Relaxed structures: Sr2HfPtO6

One point defect at a time was put into Sr2HfPtO6: O vacancy (5-fold site); Pt-on-Sr antisite; O interstitial. The perfect cell has 30 atoms. Its lattice was held, and the atoms relaxed.

A neutral O vacancy (5-fold site) in Sr2HfPtO6 (C2/m), 30-atom cell, relaxed in HSE06:
29
Lattice="-3.3148 0 4.6469 6.49 0 4.6597 4.9024 8.4828 0.0064" pbc="T T T"
Pt 0.245 0 0.216
Sr 1.605 2.964 1.141
O 4.029 7.108 1.158
Hf 3.264 5.665 2.372
O 0.198 3.013 3.222
O 5.101 5.47 3.229
Sr -0.063 0 3.457
O 2.428 1.398 3.526
O 7.33 7.085 3.533
Sr 4.883 2.754 3.55
O 2.623 4.167 3.65
O 7.526 4.316 3.656
O 2.709 7.047 3.757
Pt 1.545 2.816 4.63
Pt 6.447 5.666 4.636
O 0.385 1.449 5.55
O 5.491 4.232 5.648
O 0.588 4.251 5.642
O 5.287 7.034 5.556
Sr 3.276 0 5.786
O 5.617 1.375 5.811
Sr 3.193 5.519 5.794
O 3.001 2.681 6.057
O 7.904 5.802 6.063
Hf -0.055 0 6.911
Hf 4.852 2.818 7.026
O 1.65 0 7.699
Sr 6.471 5.728 8.204
O 4.297 1.436 8.41

A neutral O vacancy (5-fold site) in Sr2HfPtO6 (C2/m), 30-atom cell, relaxed in PBEsol:
29
Lattice="-3.3089 0 4.6432 6.4647 0 4.6462 4.8868 8.445 0.0015" pbc="T T T"
Pt 0.248 0 0.221
Sr 1.599 2.951 1.133
O 4 7.082 1.143
Hf 3.247 5.64 2.366
O 0.207 3.004 3.193
O 5.094 5.441 3.195
Sr -0.064 0 3.448
O 2.436 1.388 3.534
Sr 4.862 2.731 3.546
O 7.322 7.057 3.535
O 2.636 4.145 3.65
O 7.523 4.3 3.651
O 2.702 7.015 3.756
Pt 1.536 2.805 4.625
Pt 6.423 5.64 4.627
O 0.363 1.443 5.537
O 5.249 7.002 5.538
O 0.564 4.243 5.622
O 5.451 4.202 5.624
Sr 3.251 0 5.761
O 5.578 1.363 5.788
Sr 3.177 5.494 5.777
O 2.975 2.665 6.068
O 7.862 5.78 6.069
Hf -0.068 0 6.896
Hf 4.825 2.805 7.011
O 1.654 0 7.678
Sr 6.44 5.714 8.19
O 4.28 1.43 8.401

A neutral O vacancy (5-fold site) in Sr2HfPtO6 (C2/m), 30-atom cell, relaxed in r2SCAN:
29
Lattice="-3.3228 0 4.6596 6.4971 0 4.6664 4.9099 8.4885 0.0034" pbc="T T T"
Pt 0.253 0 0.223
Sr 1.607 2.966 1.143
O 4.025 7.113 1.153
Hf 3.266 5.669 2.376
O 0.195 3.015 3.221
O 5.105 5.474 3.224
Sr -0.057 0 3.461
O 2.436 1.395 3.534
O 7.346 7.093 3.537
Sr 4.887 2.75 3.556
O 2.633 4.171 3.653
O 7.543 4.317 3.657
O 2.711 7.051 3.761
Pt 1.545 2.819 4.641
Pt 6.455 5.67 4.645
O 0.378 1.447 5.567
O 5.288 7.041 5.57
O 5.489 4.227 5.658
O 0.579 4.261 5.655
Sr 3.274 0 5.791
O 5.612 1.376 5.816
Sr 3.194 5.523 5.806
O 3.005 2.682 6.079
O 7.915 5.807 6.082
Hf -0.059 0 6.926
Hf 4.853 2.819 7.039
O 1.649 0 7.722
Sr 6.474 5.738 8.219
O 4.298 1.438 8.424

A neutral Pt-on-Sr antisite in Sr2HfPtO6 (C2/m), 30-atom cell, relaxed in HSE06:
30
Lattice="-3.3148 0 4.6469 6.49 0 4.6597 4.9024 8.4828 0.0064" pbc="T T T"
Pt -0.008 0 0.025
O 3.828 7.045 0.877
O 3.831 4.13 1.064
Sr 1.647 2.802 1.167
O 1.188 0 1.644
Hf 3.123 0 2.339
Hf 3.301 5.697 2.309
O 0.235 3.028 3.169
O 5.138 5.454 3.175
O 2.724 1.582 3.516
Sr 4.872 2.91 3.509
O 7.626 6.901 3.523
O 2.566 4.381 3.746
O 2.871 7.2 3.732
O 7.469 4.102 3.753
Pt -0.483 0 4.242
Pt 1.603 2.847 4.602
Pt 6.506 5.635 4.608
O 0.589 1.31 5.391
O 5.491 7.173 5.398
O 5.415 1.438 5.531
Sr 3.16 0 5.715
O 5.418 4.352 5.717
Sr 3.235 5.681 5.82
O 2.994 2.731 6.09
O 7.896 5.751 6.096
Hf 4.889 2.786 6.962
O 1.796 0 7.783
Sr 6.46 5.572 8.163
O 4.458 1.282 8.386

A neutral Pt-on-Sr antisite in Sr2HfPtO6 (C2/m), 30-atom cell, relaxed in PBEsol:
30
Lattice="-3.3089 0 4.6432 6.4647 0 4.6462 4.8868 8.445 0.0015" pbc="T T T"
Pt -0.015 0 0.02
O 3.785 7.015 0.861
O 3.805 4.111 1.058
Sr 1.644 2.782 1.162
O 1.156 0 1.674
Hf 3.108 0 2.329
Hf 3.288 5.673 2.299
O 0.238 3.015 3.149
O 5.124 5.43 3.15
O 2.728 1.578 3.51
Sr 4.856 2.905 3.503
O 7.614 6.867 3.511
O 7.45 4.065 3.75
O 2.563 4.38 3.748
O 2.871 7.169 3.724
Pt -0.484 0 4.247
Pt 1.598 2.837 4.594
Pt 6.485 5.608 4.596
O 0.594 1.297 5.384
O 5.481 7.148 5.385
O 5.363 1.43 5.506
Sr 3.137 0 5.688
O 5.383 4.334 5.703
Sr 3.222 5.663 5.807
O 2.975 2.729 6.094
O 7.862 5.716 6.095
Hf 4.866 2.772 6.943
O 1.784 0 7.745
Sr 6.434 5.54 8.148
O 4.449 1.276 8.368

A neutral Pt-on-Sr antisite in Sr2HfPtO6 (C2/m), 30-atom cell, relaxed in r2SCAN:
30
Lattice="-3.3228 0 4.6596 6.4971 0 4.6664 4.9099 8.4885 0.0034" pbc="T T T"
Pt -0.012 0 0.023
O 3.821 7.047 0.875
O 3.833 4.138 1.066
Sr 1.648 2.806 1.169
O 1.178 0 1.668
Hf 3.12 0 2.342
Hf 3.306 5.702 2.311
O 0.231 3.028 3.17
O 5.141 5.46 3.174
O 2.734 1.578 3.523
Sr 4.88 2.911 3.513
O 7.644 6.91 3.526
O 2.574 4.391 3.75
O 2.877 7.201 3.732
O 7.484 4.097 3.753
Pt -0.482 0 4.252
Pt 1.605 2.849 4.612
Pt 6.515 5.639 4.616
O 0.588 1.309 5.411
O 5.498 7.179 5.415
O 5.408 1.442 5.538
Sr 3.163 0 5.721
O 5.42 4.351 5.729
Sr 3.235 5.682 5.832
O 3 2.739 6.11
O 7.91 5.749 6.114
Hf 4.893 2.787 6.974
O 1.786 0 7.787
Sr 6.467 5.577 8.176
O 4.465 1.287 8.395

A neutral O interstitial in Sr2HfPtO6 (C2/m), 30-atom cell, relaxed in HSE06:
31
Lattice="-3.3148 0 4.6469 6.49 0 4.6597 4.9024 8.4828 0.0064" pbc="T T T"
Sr 1.741 2.782 0.979
O 3.876 7.229 1.133
O 1.421 0.159 1.448
Hf 3.239 0.063 2.393
Hf 3.186 5.681 2.369
O 5.07 5.778 3.222
O 0.228 2.573 3.461
Sr 4.85 2.901 3.535
Sr 4.813 8.414 3.504
O 2.637 4.241 3.687
O 7.503 4.304 3.72
O 2.553 7.104 3.732
O 7.5 7.113 3.692
O 2.691 1.464 3.809
Pt 6.487 0.085 4.695
Pt 6.437 5.727 4.674
Pt 1.653 2.867 4.76
O 5.175 4.414 5.486
O 5.506 1.541 5.64
O 0.563 4.304 5.645
O 5.431 7.141 5.665
O 0.654 1.512 5.798
Sr 3.154 5.756 5.809
Sr 3.217 0.038 5.868
O 7.877 5.811 6.081
O 2.98 3 6.16
Hf 4.801 2.962 6.928
O 6.717 3.679 7.221
O 1.773 0 7.937
O 4.2 1.402 8.232
Sr 6.433 5.883 8.267

A neutral O interstitial in Sr2HfPtO6 (C2/m), 30-atom cell, relaxed in PBEsol:
31
Lattice="-3.3089 0 4.6432 6.4647 0 4.6462 4.8868 8.445 0.0015" pbc="T T T"
Sr 1.738 2.75 0.977
O 3.839 4.285 0.982
O 3.849 7.197 1.128
O 1.405 0.151 1.469
Hf 3.226 0.056 2.389
Hf 3.169 5.656 2.363
O 5.054 5.745 3.198
O 0.263 2.549 3.402
Sr 4.828 2.887 3.528
Sr 4.801 8.368 3.507
O 2.625 4.229 3.684
O 7.498 4.285 3.721
O 2.556 7.07 3.732
O 7.483 7.091 3.708
O 2.708 1.463 3.801
Pt 6.465 0.086 4.684
Pt 1.641 2.854 4.744
Pt 6.408 5.696 4.67
O 5.116 4.39 5.459
O 5.474 1.542 5.622
O 5.377 7.093 5.659
O 0.635 1.48 5.763
Sr 3.123 5.733 5.795
Sr 3.208 0.051 5.858
O 7.832 5.803 6.087
O 2.951 2.989 6.173
Hf 4.784 2.954 6.921
O 6.693 3.702 7.156
O 1.771 0.005 7.904
O 4.208 1.392 8.22
Sr 6.404 5.863 8.26

A neutral O interstitial in Sr2HfPtO6 (C2/m), 30-atom cell, relaxed in r2SCAN:
31
Lattice="-3.3228 0 4.6596 6.4971 0 4.6664 4.9099 8.4885 0.0034" pbc="T T T"
Sr 1.745 2.775 0.99
O 3.872 4.309 0.997
O 3.877 7.231 1.138
O 1.424 0.153 1.461
Hf 3.243 0.058 2.398
Hf 3.188 5.685 2.374
O 5.072 5.776 3.221
O 0.238 2.563 3.445
Sr 4.858 2.9 3.536
Sr 4.826 8.418 3.518
O 2.639 4.25 3.691
O 7.523 4.304 3.726
O 2.561 7.106 3.737
O 7.51 7.128 3.709
O 2.706 1.469 3.804
Pt 6.497 0.087 4.703
Pt 6.441 5.726 4.688
Pt 1.653 2.868 4.763
O 5.157 4.412 5.489
O 5.51 1.549 5.653
O 5.421 7.135 5.689
O 0.649 1.492 5.795
Sr 3.144 5.764 5.822
Sr 3.223 0.051 5.883
O 7.885 5.821 6.103
O 2.981 2.998 6.18
Hf 4.809 2.968 6.944
O 6.719 3.708 7.211
O 1.77 0.007 7.946
O 4.214 1.405 8.245
Sr 6.438 5.893 8.289
